Relaxed structures: R32 Ni3S2(01-12) on C2/c ZrMo2O8(001)

2 cells of Ni3S2(01-12) on 1 of ZrMo2O8(001), with [20-2-1] along [1-10]; the film is strained by +1.4% and −2.4% in the plane and +0.8% along its normal. The learned potential PET-MAD placed the film on the substrate, for up to three pairs of terminations. DFT then relaxed up to 6 Å on each side of the interface, with the rest of the substrate held and the rest of the film rigid, and the same atoms of each slab alone.

The interface (12 Mo, 30 Ni, 48 O, 20 S and 6 Zr atoms), relaxed in r2SCAN+rVV10:
116
Lattice="6.9537 0 0 2.5202 6.481 0 0 0 46.08" pbc="T T F"
O 4.474 0.001 6.752
O 7.08 1.477 6.921
O 8.525 4.081 7.538
O 5.857 3.843 7.704
O 4.037 5.753 7.723
Mo 7.239 2.905 8.02
Zr 8.943 6.142 7.988
Mo 5.728 6.415 7.999
O 2.803 1.538 8.377
O 6.605 1.325 9.238
O 7.09 5.941 9.191
O 7.4 3.368 9.972
O 2.419 5.29 10.01
O 3.978 3.043 10.608
O 5.205 5.462 10.798
Mo 6.64 1.821 11.129
Mo 3.69 4.602 11.166
Zr 7.308 5.13 11.16
O 5.271 0.741 11.426
O 0.993 0.944 11.727
O 6.466 3.333 12.215
O 2.004 4.552 12.328
O 4.188 4.441 13.104
O 6.68 5.66 13.217
O 2.688 1.522 13.766
O 5.378 1.754 14.037
Mo 2.485 4.364 14.244
Mo 4.015 0.654 14.342
Zr 5.841 3.804 14.293
O 7.919 3.492 14.549
O 9.11 5.916 14.82
O 3.807 3.694 15.37
O 5.846 5.575 15.483
O 4.014 1.17 16.258
O 6.053 3.051 16.371
O 0.75 0.829 16.92
O 1.94 3.253 17.192
Zr 4.019 2.941 17.447
Mo 5.845 6.091 17.398
Mo 7.375 2.381 17.496
O 4.482 4.991 17.703
O 7.172 5.223 17.974
O 3.18 1.085 18.524
O 5.671 2.304 18.637
O 0.902 2.193 19.412
O 3.394 3.412 19.525
O 8.794 5.736 20.057
O 4.517 6.004 20.32
Zr 2.559 1.567 20.599
Mo 6.164 2.169 20.553
Mo 3.171 4.885 20.627
O 4.651 1.303 20.904
O 5.875 3.726 21.122
O 7.429 1.445 21.692
O 2.414 3.353 21.791
O 3.234 5.396 22.534
O 2.795 0.808 22.575
O 7.15 5.159 23.323
Zr 0.873 0.656 23.674
Mo 2.57 3.903 23.729
Mo 4.176 0.248 23.782
O 5.755 1.107 23.887
O 3.951 3.024 24.121
O 1.19 2.678 24.17
O 2.552 0.189 24.85
O 2.675 5.422 24.861
Ni 1.434 2.78 26.02
Ni 6.187 6.12 26.165
Ni 2.76 4.809 26.643
Ni 4.928 1.547 26.833
S 3.173 2.717 27.343
S 6.693 2.66 27.393
S 7.929 5.927 27.374
S 4.441 5.889 27.529
Ni 1.48 1.475 28.124
Ni 6.211 4.694 28.149
Ni 3.805 4.25 28.837
Ni 6.078 1.008 28.883
Ni 7.283 3.064 29.596
Ni 5.059 6.303 29.624
S 0.827 1.018 30.314
S 4.335 0.981 30.307
S 2.099 4.224 30.304
S 5.555 4.244 30.296
Ni 3.833 3.017 30.991
Ni 8.577 6.257 31.011
Ni 1.475 2.6 31.737
Ni 6.212 5.841 31.737
Ni 4.939 1.416 32.475
Ni 2.722 4.657 32.475
S 3.216 2.604 33.167
S 6.715 2.576 33.183
S 4.498 5.817 33.183
S 7.953 5.845 33.167
Ni 1.487 1.37 33.877
Ni 6.224 4.61 33.877
Ni 6.091 0.936 34.623
Ni 3.874 4.176 34.623
Ni 7.33 3.009 35.341
Ni 5.113 6.249 35.341
S 0.877 0.961 36.028
S 5.614 4.202 36.028
S 4.397 0.896 36.059
S 2.18 4.137 36.059
Ni 3.92 2.918 36.785
Ni 8.657 6.159 36.785
Ni 1.518 2.574 37.475
Ni 6.255 5.815 37.475
Ni 5.085 1.3 38.32
Ni 2.868 4.54 38.32
S 3.282 2.45 38.861
S 8.019 5.691 38.861
S 6.924 2.221 39.091
S 4.708 5.461 39.091
Ni 1.753 1.018 39.312
Ni 6.49 4.259 39.312

The strained slab of R32 Ni3S2(01-12) alone (30 Ni and 20 S atoms), relaxed in r2SCAN+rVV10:
50
Lattice="6.9537 0 0 2.5202 6.481 0 0 0 25.92" pbc="T T F"
S 2.688 2.415 6.584
Ni 2.67 4.592 6.66
Ni 3.467 0.26 6.915
Ni 7.771 3.343 7.124
S 7.765 5.567 7.207
S 5.93 2.364 7.359
S 4.236 5.68 7.383
Ni 1.405 1.233 8.052
Ni 5.939 4.494 8.053
Ni 3.873 2.038 8.386
Ni 5.999 0.808 8.81
Ni 3.725 4.332 8.981
Ni 7.231 2.96 9.559
Ni 5.085 6.269 9.592
S 0.787 0.932 10.248
S 4.318 0.932 10.291
S 2.013 4.159 10.306
S 5.534 4.195 10.322
Ni 3.794 2.961 10.979
Ni 8.538 6.194 10.995
Ni 1.425 2.529 11.723
Ni 6.162 5.77 11.723
Ni 4.889 1.345 12.461
Ni 2.672 4.586 12.461
S 3.166 2.533 13.153
S 6.665 2.505 13.169
S 4.448 5.746 13.169
S 7.903 5.774 13.153
Ni 1.437 1.299 13.863
Ni 6.174 4.539 13.863
Ni 6.041 0.865 14.609
Ni 3.824 4.105 14.609
Ni 7.28 2.938 15.327
Ni 5.064 6.178 15.327
S 4.347 0.825 16.046
S 0.827 0.89 16.014
S 2.13 4.066 16.046
S 5.564 4.131 16.014
Ni 3.87 2.847 16.771
Ni 8.607 6.088 16.771
Ni 1.468 2.503 17.461
Ni 6.205 5.744 17.461
Ni 5.035 1.229 18.306
Ni 2.818 4.469 18.306
S 3.232 2.38 18.847
S 7.969 5.62 18.847
S 6.875 2.15 19.077
S 4.658 5.39 19.077
Ni 1.703 0.947 19.298
Ni 6.44 4.188 19.298

The interface (12 Mo, 30 Ni, 48 O, 20 S and 6 Zr atoms), relaxed in r2SCAN+rVV10:
116
Lattice="6.9537 0 0 2.5202 6.481 0 0 0 46.08" pbc="T T F"
O 4.474 0.001 6.67
O 7.08 1.477 6.839
O 8.525 4.081 7.456
O 5.857 3.843 7.623
O 4.037 5.753 7.641
Mo 7.239 2.905 7.938
Zr 8.943 6.142 7.907
Mo 5.728 6.415 7.917
O 2.803 1.538 8.295
O 7.09 5.941 9.11
O 6.605 1.325 9.156
O 7.4 3.368 9.89
O 2.419 5.29 9.928
O 3.978 3.043 10.526
O 5.205 5.462 10.716
Mo 6.64 1.821 11.047
Mo 3.69 4.602 11.084
Zr 7.308 5.13 11.078
O 5.271 0.741 11.344
O 0.993 0.944 11.645
O 6.466 3.333 12.134
O 2.004 4.552 12.247
O 4.188 4.441 13.022
O 6.68 5.66 13.135
O 2.688 1.522 13.684
O 5.378 1.754 13.956
Zr 5.841 3.804 14.211
Mo 2.485 4.364 14.162
Mo 4.015 0.654 14.26
O 7.919 3.492 14.467
O 9.11 5.916 14.738
O 3.807 3.694 15.288
O 5.846 5.575 15.401
O 4.014 1.17 16.176
O 6.053 3.051 16.289
O 0.75 0.829 16.839
O 1.94 3.253 17.11
Mo 5.845 6.091 17.317
Mo 7.375 2.381 17.415
Zr 4.019 2.941 17.365
O 4.482 4.991 17.621
O 7.172 5.223 17.892
O 3.18 1.085 18.442
O 5.671 2.304 18.555
O 0.902 2.193 19.33
O 3.394 3.412 19.443
O 8.953 5.838 19.95
O 4.667 6.028 20.232
Zr 2.572 1.627 20.524
Mo 6.153 2.151 20.458
Mo 3.3 4.938 20.535
O 4.669 1.206 20.969
O 5.786 3.691 21.02
O 7.517 1.55 21.594
O 2.594 3.395 21.727
O 3.364 5.494 22.396
O 2.742 0.842 22.57
O 7.535 5.182 22.619
Mo 4.398 0.191 23.204
O 5.82 1.263 23.539
Zr 0.83 0.798 23.586
Mo 2.647 4.027 23.625
O 4.052 3.256 24.115
O 1.372 2.754 24.245
O 2.679 5.545 24.657
O 6.299 6.262 24.774
Ni 1.058 2.446 26.195
Ni 5.887 5.75 26.476
S 6.321 1.224 26.975
S 2.734 1.299 26.998
S 7.549 4.433 27.023
S 4.151 4.487 27.081
Ni 4.528 2.405 27.618
Ni 2.322 5.656 27.642
Ni 1.055 1.269 28.405
Ni 5.856 4.45 28.461
Ni 5.673 0.824 29.134
Ni 3.471 4.063 29.161
S 2.966 6.112 29.846
S 1.74 2.847 29.892
S 5.191 2.839 29.867
S 6.465 6.076 29.892
Ni 2.218 0.79 30.556
Ni 6.966 4.023 30.583
Ni 3.472 2.833 31.304
Ni 8.209 6.083 31.294
Ni 1.104 2.418 32.038
Ni 5.841 5.658 32.038
S 2.838 1.214 32.73
S 6.333 1.183 32.746
S 4.116 4.423 32.746
S 7.575 4.454 32.73
Ni 4.615 2.378 33.439
Ni 2.398 5.618 33.439
Ni 1.125 1.183 34.178
Ni 5.862 4.423 34.178
Ni 5.712 0.776 34.912
Ni 3.495 4.017 34.912
S 1.817 2.737 35.605
S 5.204 2.804 35.61
S 2.987 6.044 35.61
S 6.554 5.977 35.605
Ni 2.307 0.666 36.288
Ni 7.044 3.907 36.288
Ni 3.509 2.865 37.103
Ni 8.246 6.106 37.103
Ni 1.167 2.183 37.844
Ni 5.904 5.424 37.844
S 2.952 1.029 38.327
S 7.689 4.27 38.327
Ni 4.868 1.585 38.647
Ni 2.651 4.825 38.647
S 6.751 0.721 38.968
S 4.534 3.962 38.968
Ni 6.435 3.034 39.382
Ni 4.218 6.274 39.382

The strained slab of R32 Ni3S2(01-12) alone (30 Ni and 20 S atoms), relaxed in r2SCAN+rVV10:
50
Lattice="6.9537 0 0 2.5202 6.481 0 0 0 25.92" pbc="T T F"
S 2.617 1.883 6.717
S 7.355 5.123 6.718
S 6.385 1.439 6.999
Ni 7.773 3.1 7.038
S 4.168 4.681 6.999
Ni 5.558 6.341 7.04
Ni 4.545 2.525 7.528
Ni 2.329 5.765 7.529
Ni 1.201 1.189 8.396
Ni 5.939 4.429 8.396
Ni 5.689 0.855 9.066
Ni 3.473 4.095 9.066
S 5.205 2.867 9.815
S 2.989 6.107 9.815
S 1.757 2.814 9.854
S 6.494 6.054 9.854
Ni 2.263 0.765 10.548
Ni 7 4.005 10.548
Ni 3.505 2.852 11.251
Ni 8.242 6.093 11.251
Ni 1.149 2.417 12.006
Ni 5.886 5.658 12.006
S 2.883 1.213 12.698
S 6.378 1.183 12.714
S 4.162 4.423 12.714
S 7.62 4.454 12.698
Ni 4.66 2.377 13.407
Ni 2.444 5.618 13.407
Ni 1.171 1.183 14.146
Ni 5.908 4.423 14.146
Ni 5.757 0.776 14.88
Ni 3.541 4.016 14.88
S 1.862 2.736 15.573
S 5.25 2.804 15.578
S 3.033 6.044 15.578
S 6.599 5.977 15.573
Ni 2.353 0.666 16.256
Ni 7.09 3.906 16.256
Ni 3.554 2.865 17.071
Ni 8.291 6.106 17.071
Ni 1.212 2.183 17.812
Ni 5.949 5.424 17.812
S 2.998 1.029 18.295
S 7.735 4.269 18.295
Ni 4.914 1.585 18.615
Ni 2.697 4.825 18.615
S 6.797 0.721 18.936
S 4.58 3.961 18.936
Ni 6.48 3.033 19.35
Ni 4.263 6.274 19.35

The interface (12 Mo, 30 Ni, 48 O, 20 S and 6 Zr atoms), relaxed in r2SCAN+rVV10:
116
Lattice="6.9537 0 0 2.5202 6.481 0 0 0 48" pbc="T T F"
O 4.474 0.001 7.145
O 7.08 1.477 7.313
O 8.525 4.081 7.931
O 5.857 3.843 8.097
O 4.037 5.753 8.116
Mo 7.239 2.905 8.412
Zr 8.943 6.142 8.381
Mo 5.728 6.415 8.392
O 2.803 1.538 8.77
O 6.605 1.325 9.631
O 7.09 5.941 9.584
O 7.4 3.368 10.364
O 2.419 5.29 10.403
O 3.978 3.043 11
O 5.205 5.462 11.191
Mo 6.64 1.821 11.521
Mo 3.69 4.602 11.558
Zr 7.308 5.13 11.553
O 5.271 0.741 11.819
O 0.993 0.944 12.12
O 6.466 3.333 12.608
O 2.004 4.552 12.721
O 4.188 4.441 13.496
O 6.68 5.66 13.609
O 2.688 1.522 14.159
O 5.378 1.754 14.43
Mo 2.485 4.364 14.637
Mo 4.015 0.654 14.735
Zr 5.841 3.804 14.686
O 7.919 3.492 14.941
O 9.11 5.916 15.213
O 3.807 3.694 15.762
O 5.846 5.575 15.875
O 4.014 1.17 16.651
O 6.053 3.051 16.763
O 0.75 0.829 17.313
O 1.94 3.253 17.584
Zr 4.019 2.941 17.84
Mo 5.845 6.091 17.791
Mo 7.375 2.381 17.889
O 4.482 4.991 18.096
O 7.172 5.223 18.367
O 3.18 1.085 18.917
O 5.671 2.304 19.029
O 0.902 2.193 19.805
O 3.394 3.412 19.918
O 8.957 5.835 20.401
O 4.674 6 20.749
Mo 6.139 2.1 20.933
Zr 2.554 1.6 21.002
Mo 3.283 4.924 21.016
O 4.63 1.208 21.331
O 5.805 3.641 21.505
O 7.512 1.482 22.031
O 2.533 3.37 22.165
O 3.279 5.466 22.879
O 2.73 0.805 23.21
O 7.303 5.196 23.243
O 5.732 1.348 23.929
Mo 4.323 0.209 23.954
Zr 0.698 0.74 24.066
Mo 2.431 3.985 24.069
O 1.176 2.759 24.521
O 3.82 3.257 24.683
O 2.288 5.504 25.061
O 6.47 6.442 25.628
S 1.349 0.527 26.699
S 6.018 3.673 26.677
Ni 7.678 2.506 27.202
Ni 5.584 5.742 27.167
Ni 6.731 0.484 28.14
Ni 4.516 3.76 28.14
Ni 2.185 1.071 28.69
Ni 6.904 4.265 28.689
S 3.881 2.225 29.431
S 7.378 2.239 29.413
S 8.597 5.439 29.434
S 5.161 5.496 29.381
Ni 5.592 1.061 30.142
Ni 3.375 4.31 30.148
Ni 2.123 2.241 30.847
Ni 6.856 5.476 30.841
Ni 4.479 2.655 31.598
Ni 9.211 5.897 31.601
S 4.955 0.617 32.294
S 1.461 0.657 32.29
S 2.742 3.861 32.296
S 6.198 3.898 32.29
Ni 7.916 2.703 32.984
Ni 5.7 5.943 32.984
Ni 6.669 0.657 33.723
Ni 4.452 3.898 33.723
Ni 2.084 1.074 34.461
Ni 6.821 4.314 34.461
S 3.808 2.309 35.169
S 7.304 2.278 35.153
S 5.087 5.519 35.153
S 8.545 5.549 35.169
Ni 5.519 1.123 35.867
Ni 3.303 4.364 35.867
Ni 2.073 2.304 36.609
Ni 6.81 5.545 36.609
Ni 4.439 2.748 37.336
Ni 9.176 5.989 37.336
S 1.445 0.718 38.042
S 4.889 0.712 38.019
S 2.672 3.953 38.019
S 6.182 3.958 38.042
Ni 7.952 2.791 38.765
Ni 5.736 6.032 38.765
Ni 6.521 0.875 39.329
Ni 4.304 4.116 39.329
Ni 1.818 0.892 40.189
Ni 6.555 4.132 40.189
S 7.247 2.228 40.873
S 5.03 5.468 40.873

The strained slab of R32 Ni3S2(01-12) alone (30 Ni and 20 S atoms), relaxed in r2SCAN+rVV10:
50
Lattice="6.9537 0 0 2.5202 6.481 0 0 0 28" pbc="T T F"
S 1.348 0.596 6.888
S 6.085 3.837 6.888
Ni 7.641 2.527 7.531
Ni 5.425 5.767 7.531
Ni 6.753 0.464 8.393
Ni 4.536 3.705 8.393
Ni 2.12 1.057 8.978
Ni 6.857 4.297 8.978
S 3.843 2.207 9.699
S 7.341 2.253 9.706
S 8.58 5.447 9.699
S 5.124 5.494 9.706
Ni 5.573 1.054 10.407
Ni 3.356 4.295 10.407
Ni 2.097 2.245 11.125
Ni 6.833 5.486 11.125
Ni 4.455 2.651 11.87
Ni 9.192 5.892 11.87
S 4.936 0.618 12.571
S 1.438 0.656 12.568
S 2.719 3.858 12.571
S 6.175 3.896 12.568
Ni 7.893 2.701 13.262
Ni 5.676 5.942 13.262
Ni 6.646 0.656 14.001
Ni 4.429 3.896 14.001
Ni 2.061 1.072 14.739
Ni 6.798 4.313 14.739
S 3.785 2.307 15.447
S 7.28 2.276 15.431
S 5.064 5.517 15.431
S 8.522 5.548 15.447
Ni 5.496 1.122 16.145
Ni 3.28 4.362 16.145
Ni 2.05 2.303 16.887
Ni 6.787 5.543 16.887
Ni 4.416 2.746 17.614
Ni 9.153 5.987 17.614
S 1.422 0.716 18.32
S 4.866 0.711 18.297
S 2.649 3.951 18.297
S 6.159 3.957 18.32
Ni 7.93 2.79 19.043
Ni 5.713 6.03 19.043
Ni 6.498 0.874 19.607
Ni 4.281 4.114 19.607
Ni 1.795 0.89 20.466
Ni 6.532 4.131 20.466
S 7.224 2.226 21.151
S 5.007 5.466 21.151
